Relaxed surfaces of SrBa3Si4Ag8S16 (P-42m)

Miller indices refer to the conventional cell with roughly a = 6.8 Å, c = 15.7 Å. A slab's termination, or an adsorbate's site, needn't be the most stable one. Unless it was free, the lattice is the bulk crystal's, which may come from another functional.

A (001) slab (8 Ag, 3 Ba, 16 S, 4 Si and 1 Sr atoms), relaxed in r2SCAN+rVV10 with the first 14 atoms held:
32
Lattice="6.74 0 0 0 6.74 0 0 0 31.5382" pbc="T T F"
S 1.232 1.232 12.478
S 5.508 5.508 12.478
Si 0 0 13.694
Ba 3.37 3.37 13.71
S 5.498 1.242 14.895
S 1.242 5.498 14.895
Ag 3.37 0 15.684
Ag 0 3.37 15.684
S 2.125 2.125 16.491
S 4.615 4.615 16.491
Ba 0 0 17.684
Si 3.37 3.37 17.684
S 4.615 2.125 18.877
S 2.125 4.615 18.877
S 2.025 2.095 8.553
Ag 0 3.37 8.619
S 4.715 4.645 8.553
Si 3.37 3.37 9.62
Sr 0 0 9.982
S 4.598 2.093 10.866
S 2.142 4.647 10.866
Ag 3.37 0 11.63
Ag 0 3.37 11.646
Ag 0 3.37 19.702
Ag 3.37 0 19.762
S 1.208 1.261 20.521
S 5.532 5.479 20.521
Ba 3.37 3.37 21.567
Si 0 0 21.789
Ag 3.37 0 22.831
S 5.418 1.229 22.919
S 1.322 5.511 22.919

A (001) slab (8 Ag, 3 Ba, 16 S, 4 Si and 1 Sr atoms), relaxed in r2SCAN+rVV10 with the first 12 atoms held:
32
Lattice="6.74 0 0 0 6.74 0 0 0 30.7895" pbc="T T F"
S 1.232 1.232 12.478
S 5.508 5.508 12.478
Si 0 0 13.694
Ba 3.37 3.37 13.71
S 5.498 1.242 14.895
S 1.242 5.498 14.895
Ag 3.37 0 15.684
Ag 0 3.37 15.684
S 2.125 2.125 16.491
S 4.615 4.615 16.491
Ba 0 0 17.684
Si 3.37 3.37 17.684
S 2.09 2.09 8.404
S 4.65 4.65 8.404
Ag 3.37 0 8.711
Ag 0 3.37 8.711
Si 3.37 3.37 9.563
Sr 0 0 10.051
S 4.62 2.12 10.787
S 2.12 4.62 10.787
Ag 3.37 0 11.698
Ag 0 3.37 11.698
S 4.617 2.123 18.841
S 2.123 4.617 18.841
Ag 3.37 0 19.978
Ag 0 3.37 19.978
S 1.243 1.243 20.303
S 5.497 5.497 20.303
Si 0 0 21.624
Ba 3.37 3.37 21.643
S 5.451 1.289 22.595
S 1.289 5.451 22.595

A (100) slab (16 Ag, 6 Ba, 32 S, 8 Si and 2 Sr atoms), relaxed in r2SCAN+rVV10 with the first 24 atoms held:
64
Lattice="6.74 0 0 0 15.7382 0 0 0 28.4193" pbc="T T F"
Si 3.37 0 12.512
Ag 0 1.915 12.512
Ba 3.37 3.896 12.512
Ag 0 5.869 12.512
Si 3.37 7.869 12.512
Ag 0 9.869 12.512
Ba 3.37 11.843 12.512
Ag 0 13.824 12.512
S 2.103 1.149 13.779
S 4.615 6.676 13.758
S 2.125 9.062 13.758
S 4.637 14.589 13.779
S 5.508 2.663 14.65
S 1.242 5.08 14.64
S 5.498 10.658 14.64
S 1.232 13.075 14.65
Sr 0 0 15.882
Ag 3.37 1.915 15.882
Si 0 3.879 15.882
Ag 3.37 5.869 15.882
Ba 0 7.869 15.882
Ag 3.37 9.869 15.882
Si 0 11.859 15.882
Ag 3.37 13.824 15.882
S 5.624 2.453 7.838
S 1.169 5.185 7.807
S 5.571 10.553 7.807
S 1.116 13.285 7.838
Si 0.012 3.845 8.968
Si 6.728 11.893 8.968
Ag 3.53 2.454 9.139
Ag 3.21 13.284 9.139
Ag 3.205 5.287 9.192
Ba 0 7.869 9.19
Ag 3.535 10.451 9.192
Sr 0 0 9.353
S 1.319 2.676 10.263
S 5.446 5.043 10.252
S 1.294 10.696 10.252
S 5.421 13.062 10.263
S 4.636 1.168 11.269
S 2.11 6.677 11.277
S 4.63 9.061 11.277
S 2.104 14.57 11.269
S 1.252 2.671 17.099
S 5.487 5.086 17.106
S 1.253 10.652 17.106
S 5.488 13.067 17.099
S 4.698 1.135 18.101
S 2.073 6.692 18.12
S 4.668 9.046 18.12
S 2.042 14.604 18.101
Ag 0.176 1.406 19.209
Ba 3.377 3.916 19.181
Ag 6.58 6.45 19.2
Ag 0.16 9.288 19.2
Ba 3.363 11.822 19.181
Ag 6.564 14.332 19.209
Si 3.37 0 19.413
Si 3.37 7.869 19.424
S 2.216 1.319 20.595
S 4.549 6.557 20.589
S 2.191 9.181 20.589
S 4.524 14.419 20.595

A (211) slab (32 Ag, 12 Ba, 64 S, 16 Si and 4 Sr atoms), relaxed in r2SCAN+rVV10 with the first 52 atoms held:
128
Lattice="15.0711 0 0 -6.0285 16.0242 0 0 0 29.131" pbc="T T F"
S 2.074 2.793 12.321
Ag 9.043 11.677 12.35
Ag 4.521 3.581 12.366
S -0.164 8.437 12.403
Sr 12.057 1.701 12.726
S 6.969 2.866 12.699
Si 1.507 9.713 12.726
S -1.361 4.42 12.766
S 6.584 6.944 13.094
Ag 9.043 7.749 13.102
S 4.362 12.631 13.136
Ag -1.507 15.845 13.086
S 11.501 7.004 13.407
Ba 1.507 5.811 13.473
S 3.178 8.646 13.497
Si 6.028 13.915 13.456
Ag 9.043 3.865 13.846
S -3.964 11.137 13.821
Ag -1.507 11.961 13.83
S -0.193 0.749 13.866
S 0.95 11.199 14.143
Si 1.507 1.984 14.206
Ba 6.028 9.997 14.206
S 7.695 12.84 14.227
Ag 9.043 0.104 14.566
S 4.375 4.78 14.644
Ag -1.507 8.032 14.582
S 0.551 15.365 14.563
Ba -4.521 14.183 14.939
S 5.477 15.42 14.851
S 3.207 0.963 14.979
Si 6.028 6.078 14.957
S 11.116 3.36 15.281
Ag -1.507 4.148 15.326
Ag 3.014 12.244 15.31
S 8.879 9.004 15.364
Sr 6.028 2.268 15.686
S 0.941 3.433 15.66
S 7.682 4.987 15.727
Si 10.55 10.28 15.686
Ag 13.564 0.388 16.047
S 0.556 7.511 16.054
Ag 3.014 8.316 16.063
S -1.667 13.198 16.096
Ba 10.55 6.378 16.434
S 5.473 7.571 16.368
Si 0 14.482 16.416
S -2.85 9.213 16.458
S 8.85 1.316 16.826
Ag 3.014 4.432 16.806
S 5.078 11.704 16.781
Ag 7.536 12.528 16.79
S 7.858 10.046 7.806
S 5.792 15.318 7.97
S 1.371 3.364 8.696
S -2.636 14.342 8.717
Si 13.27 0.447 8.848
S -5.917 15.794 8.902
Ba 7.731 12.8 8.995
S 7.939 2.355 9.332
Ag 10.617 7.007 9.404
S 5.784 7.717 9.367
Ag 10.335 2.54 9.633
Si 2.781 4.522 9.591
Si 7.299 9.166 9.564
S 12.769 2.269 9.687
S 4.652 3.716 9.725
Sr 3.043 0.916 9.92
S 12.731 6.145 10.042
Ag 4.507 15.723 10.043
S 10.415 11.951 10.235
S 2.415 6.398 10.347
Ag 0.009 6.702 10.397
Ba 7.403 5.296 10.531
Si -3.043 13.357 10.466
Ag -0.201 3.635 10.632
S 9.026 8.245 10.586
S 1.983 10.549 10.841
S 5.848 0.092 10.903
Ag 4.379 10.67 11.014
S 6.796 10.636 11.115
Si 7.451 1.438 11.169
Ba -2.987 9.537 11.28
S -1.388 12.246 11.278
Ag 4.507 7.787 11.487
Ag 9.072 15.275 11.541
S 6.602 14.816 11.631
S 10.373 4.256 11.703
S 9.164 0.333 11.95
Ba 1.412 13.507 11.867
Si 12.05 5.508 11.99
S -3.624 14.776 12.019
Ba -0.022 10.43 17.067
S 9.985 11.823 17.052
S 1.675 13.353 17.096
Si 10.48 2.59 17.156
Ag 3.238 0.255 17.457
Ag 7.729 8.666 17.577
Ba 4.523 14.809 17.626
S 0.785 0.068 17.656
S -1.702 5.333 17.661
S 12.217 1.533 17.874
Si -0.05 6.662 17.953
Ag -3.069 13.39 18.137
S -0.547 15.508 18.241
Ag 7.47 4.136 18.29
S 2.847 9.567 18.348
Sr -0.02 2.95 18.431
S 5.048 4.068 18.557
Si 4.598 10.702 18.648
Ag 5.376 1.786 18.691
S 1.581 5.492 18.742
S 9.825 3.684 18.893
S 7.595 14.091 18.967
Ag -2.972 8.223 19.125
Ba 4.352 6.95 19.157
S -0.543 8.204 19.317
Ag 2.196 12.771 19.306
S 9.701 8.271 19.431
S 6.264 9.625 19.414
Ag 9.873 5.955 19.516
Si -5.649 15.2 19.567
Ba 9.077 11.192 19.84
Ag 12.886 0.887 20.054
Ag 5.945 13.203 20.341
S -4.211 13.83 20.267
S 4.036 11.861 20.466
S -0.003 0.688 20.994

A (103) slab (24 Ag, 9 Ba, 48 S, 12 Si and 3 Sr atoms), relaxed in r2SCAN+rVV10 with the first 37 atoms held:
96
Lattice="6.74 0 0 0 25.623 0 0 0 29.2238" pbc="T T F"
S 4.615 9.208 12.216
S 2.103 17.939 12.425
Ag 3.37 3.605 12.532
Ag 0 16.469 12.599
S 5.498 2.14 12.672
S 1.242 10.885 12.934
Ba 3.37 25.356 13.044
Si 0 12.603 13.119
S 1.232 14.322 13.321
S 5.508 22.913 13.385
Ag 0 8.721 13.618
Ag 3.37 21.48 13.551
S 2.125 7.243 13.746
S 4.637 15.939 13.981
Ba 0 4.833 14.11
Si 3.37 17.645 14.11
S 4.637 19.35 14.238
S 2.125 2.424 14.473
Ag 0 0.946 14.601
Ag 3.37 13.809 14.669
S 5.508 12.377 14.835
S 1.232 20.967 14.899
Si 0 22.687 15.101
Ba 3.37 9.933 15.175
S 1.242 24.405 15.286
S 5.498 7.527 15.548
Ag 0 18.821 15.621
Ag 3.37 6.062 15.688
S 2.103 17.351 15.795
S 4.615 0.458 16.003
Si 3.37 2.174 16.18
Sr 0 14.985 16.18
S 4.615 3.89 16.356
S 2.103 12.62 16.565
Ag 0 11.15 16.739
Ag 3.37 23.909 16.671
S 5.498 22.444 16.812
S 1.991 23.191 8.183
Sr 6.666 25.361 8.464
S 1.11 15.928 8.692
Ag 0.083 21.932 8.98
S 5.534 2.383 9.119
S 1.163 19.439 9.204
S 2.339 12.424 9.401
Si 0.299 17.615 9.473
S 4.618 21.236 9.701
Ag 3.292 2.918 9.89
Ag 0.354 13.884 9.876
Si 3.277 22.898 9.874
Ba 0.236 10.3 10.087
S 4.447 24.643 10.137
S 2.067 7.769 10.303
S 5.357 17.562 10.663
Ag 3.332 19.34 10.673
S 1.277 0.61 10.798
Si 6.702 2.296 10.902
S 1.291 3.978 10.956
Ag 0.101 6.515 11.016
Ba 3.325 15.01 10.974
Ag 3.377 11.174 11.236
S 5.488 12.834 11.412
Ag 6.673 24.142 11.49
S 2.045 22.532 11.596
S 4.637 5.804 11.813
Si 3.336 7.495 11.985
Sr 6.661 20.279 12.053
S 1.205 5.514 17.103
Ba 3.307 20.082 17.131
Si 6.693 7.25 17.319
S 1.259 8.925 17.471
S 5.488 17.697 17.582
Ag 3.352 16.299 17.812
S 2.111 1.92 17.876
Ag 6.718 3.563 18.091
S 4.643 10.631 18.106
Ag 3.456 8.189 18.251
Si 3.369 12.285 18.268
Ba 6.704 25.364 18.309
S 4.701 14.011 18.392
S 2.004 22.812 18.649
Ag 6.715 21.062 18.654
S 5.418 6.948 18.993
S 1.159 15.66 18.99
Ag 0.049 12.849 19.102
Ba 3.585 4.456 19.21
Si 6.709 17.401 19.317
Ag 3.717 0.853 19.401
S 1.274 19.074 19.535
Si 3.694 22.738 19.835
S 5.692 2.305 19.912
S 2.199 12.126 20.038
S 4.572 20.92 20.133
Ag 3.513 18.383 20.233
S 4.501 24.436 20.59
Ba 3.316 14.811 20.955
S 5.444 17.109 21.009
